Relaxed surfaces of TiLi3Ni7O11 (Cm)

Miller indices refer to the conventional cell with roughly a = 9.7 Å, b = 2.9 Å, c = 13.7 Å, beta = 90.0°. A slab's termination, or an adsorbate's site, needn't be the most stable one. Unless it was free, the lattice is the bulk crystal's, which may come from another functional.

A (312) slab (15 Li, 35 Ni, 55 O and 5 Ti atoms, net moment 5 μB), relaxed in r2SCAN with the first 22 atoms held:
110
Lattice="6.5411 0 0 -2.6126 14.3659 0 0 0 23.1659" pbc="T T F"
O 3.827 1.243 11.487
O -1.389 10.399 11.504
O -0.106 13.151 11.524
Li 1.938 13.621 11.544
Ti 1.937 0.659 11.577
Li 5.875 2 11.6
O 1.348 2.534 11.611
Ni 3.291 3.252 11.614
O 5.228 3.924 11.595
Ni 0.656 4.523 11.584
O 2.616 5.208 11.592
Ni 4.596 5.871 11.612
O 0.021 6.534 11.619
Ni 1.982 7.172 11.612
O 3.96 7.82 11.626
Ni -0.649 8.552 11.622
O 1.367 9.107 11.641
Ni 3.255 9.834 11.594
Li 0.665 11.166 11.627
Ni -1.992 12.393 11.563
O 0.061 0.071 11.679
O 2.684 11.77 11.665
O 6.426 0.16 7.329
Li 1.905 0.627 7.415
O 1.174 2.592 7.391
O 5.29 3.864 7.391
O 2.419 11.652 7.423
Li 3.2 3.332 7.454
Ni 0.69 4.588 7.481
O 2.6 5.29 7.46
Ni 4.573 5.844 7.462
O -0.003 6.548 7.459
Ni 1.983 7.185 7.496
O 3.928 7.863 7.465
Ni -0.653 8.466 7.528
O 1.278 9.234 7.528
Ni 3.264 9.853 7.52
Ni 0.648 11.081 7.536
O 0.107 12.878 7.504
Ni 1.992 13.635 7.495
O 3.98 1.323 7.556
Ti 6.014 1.969 7.568
Li -1.9 12.459 7.566
O -1.211 10.422 7.663
Ti 3.858 1.273 9.439
O 5.822 1.917 9.429
Li 1.33 2.685 9.54
O 3.322 3.185 9.543
Ni 5.248 3.906 9.51
O 0.641 4.583 9.524
Ni 2.616 5.18 9.498
O 4.574 5.855 9.511
Ni 0.014 6.521 9.534
O 1.974 7.204 9.535
Ni 3.939 7.827 9.53
O 3.367 9.779 9.525
Ni -0.011 13.017 9.503
O 1.898 13.815 9.503
O 2.016 0.702 9.584
O -0.622 8.462 9.571
Ni 1.316 9.187 9.575
Ni -1.323 10.464 9.578
O 0.508 11.033 9.566
Li 2.643 11.808 9.582
Li 3.875 14.28 9.55
O -1.945 12.406 9.667
O -2.037 12.494 13.532
O 1.882 0.602 13.558
Li 3.932 1.346 13.626
O -0.529 8.488 13.623
Ni 1.274 9.176 13.65
Li -0.032 12.937 13.575
Ti 0.032 0.007 13.717
O 5.922 1.883 13.688
Ni 1.326 2.6 13.697
O 3.269 3.257 13.685
Ni 5.23 3.868 13.664
O 0.653 4.559 13.673
Ni 2.636 5.206 13.691
O 4.603 5.871 13.676
Ni 0.016 6.522 13.673
O 2.005 7.157 13.685
Ni 3.928 7.888 13.688
O 3.08 9.728 13.663
Li -1.218 10.52 13.696
O 0.7 11.097 13.681
Ni 2.577 11.732 13.669
O 2.001 13.775 13.739
O 1.162 9.049 15.606
Ti 1.793 13.675 15.595
O 3.861 14.333 15.59
Ni 5.896 1.975 15.72
O 1.288 2.666 15.737
Ni 3.261 3.205 15.72
O 5.215 3.91 15.737
Ni 0.657 4.572 15.723
Ni 4.577 5.863 15.719
O -0.008 6.623 15.73
Ni 1.977 7.207 15.701
O 4.068 7.814 15.704
Ni -0.671 8.493 15.687
Li 3.418 9.858 15.679
Ni 0.614 11.09 15.663
Li -1.909 12.316 15.723
Li 1.968 0.699 15.78
O 2.61 5.238 15.753
O -1.179 10.279 15.754
O 2.537 11.901 15.779
O 0.082 13.094 15.766
O 4.018 1.195 15.872

A (10-3) slab (15 Li, 35 Ni, 55 O and 5 Ti atoms, net moment 5.6 μB), relaxed in r2SCAN with the first 22 atoms held:
110
Lattice="2.9212 0 0 0 32.2178 0 0 0 23.1682" pbc="T T F"
O 0 0.097 11.48
Li 1.461 4.344 11.542
Ni 1.461 10.209 11.542
Ni 1.461 1.504 11.605
O 0 2.825 11.606
O 0 5.982 11.622
Ni 1.461 7.319 11.558
O 0 11.667 11.627
Ni 1.461 13.152 11.617
O 0 14.606 11.603
Ni 1.461 16.08 11.612
O 0 17.573 11.615
Ni 1.461 19.048 11.647
O 0 20.497 11.594
Ni 1.461 21.935 11.619
Li 1.461 24.885 11.559
O 0 26.509 11.63
Ti 1.461 27.845 11.587
O 0 29.165 11.553
O 0 8.717 11.653
O 0 23.403 11.688
Li 1.461 30.821 11.679
O 0 3.115 7.322
Li 1.461 1.394 7.406
O 0 5.678 7.365
O 0 9.01 7.464
Ni 1.461 10.235 7.531
O 0 11.496 7.501
Li 1.461 13.187 7.493
O 0 14.777 7.494
Ni 1.461 16.075 7.493
O 0 17.542 7.49
Ni 1.461 19.025 7.501
O 0 20.479 7.485
Ni 1.461 21.959 7.508
O 0 23.405 7.506
Ni 1.461 24.883 7.502
O 0 26.349 7.498
O 0 29.259 7.451
Ni 1.461 30.651 7.523
Ti 1.461 4.381 7.614
Li 1.461 7.559 7.567
Ni 1.461 27.825 7.553
O 0 32.123 7.574
O 1.461 4.375 9.416
Ti 0 0.009 9.494
O 1.461 1.346 9.454
Ni 0 5.933 9.527
O 1.461 7.255 9.531
Li 0 8.721 9.498
Ni 0 11.701 9.508
Ni 0 14.602 9.475
Ni 0 17.557 9.535
Ni 0 20.499 9.533
O 1.461 24.898 9.528
Ni 0 26.339 9.546
Li 0 29.269 9.495
Li 0 2.909 9.65
O 1.461 10.367 9.577
O 1.461 13.136 9.569
O 1.461 16.099 9.562
O 1.461 19.02 9.565
O 1.461 21.971 9.561
Ni 0 23.458 9.573
O 1.461 27.804 9.611
O 1.461 30.892 9.559
O 1.461 27.93 13.527
O 1.461 1.567 13.648
Ni 0 2.924 13.614
Ni 0 5.805 13.612
Li 0 20.606 13.589
O 1.461 24.762 13.614
Li 0 32.196 13.552
O 1.461 4.339 13.683
O 1.461 7.268 13.694
Ni 0 8.731 13.681
O 1.461 10.194 13.665
Ni 0 11.655 13.684
O 1.461 13.133 13.669
Ni 0 14.592 13.731
O 1.461 16.098 13.682
Ni 0 17.475 13.709
O 1.461 22.083 13.713
Ti 0 23.472 13.675
Li 0 26.537 13.742
Ni 0 29.395 13.664
O 1.461 30.737 13.657
O 1.461 19.032 13.771
Ni 1.461 1.448 15.605
Ti 1.461 19.051 15.586
O 0 23.544 15.585
Ni 1.461 25.067 15.647
O 0 2.879 15.692
Ni 1.461 4.358 15.696
O 0 5.804 15.708
Ni 1.461 7.261 15.72
O 0 8.731 15.734
Ni 1.461 10.18 15.722
O 0 11.657 15.739
Ni 1.461 13.106 15.736
O 0 14.439 15.738
Li 1.461 15.798 15.743
O 0 26.314 15.715
Li 1.461 27.799 15.654
O 0 29.625 15.69
Ni 1.461 30.866 15.654
O 0 17.752 15.839
Li 1.461 22.125 15.762
O 0 32.172 15.8
O 0 20.307 15.856

A (001) slab (3 Li, 7 Ni, 11 O and 1 Ti atoms, net moment 1 μB), relaxed in r2SCAN with the first 8 atoms held:
22
Lattice="2.9212 0 0 1.4606 4.8566 0 0 0 27.5813" pbc="T T F"
Ni 1.461 3.104 11.567
O 2.921 4.426 12.223
Ni 2.921 0.92 12.861
O 1.461 2.25 13.495
Ni 2.921 3.572 14.101
O 2.921 0.063 14.724
Ni 1.461 1.347 15.42
O 2.921 2.744 15.955
O 2.921 3.898 7.277
Ti 1.461 4.79 8.001
O 1.461 1.279 8.445
Li 2.921 2.564 8.986
O 1.461 4.024 9.675
Ni 1.461 0.517 10.365
O 2.921 1.777 11.008
Ni 1.461 4.022 16.637
O 1.461 0.458 17.201
Li 2.921 1.745 17.705
O 1.461 3.377 18.66
Ni 2.921 4.55 19.083
O 2.921 0.806 19.656
Li 1.461 1.974 19.897
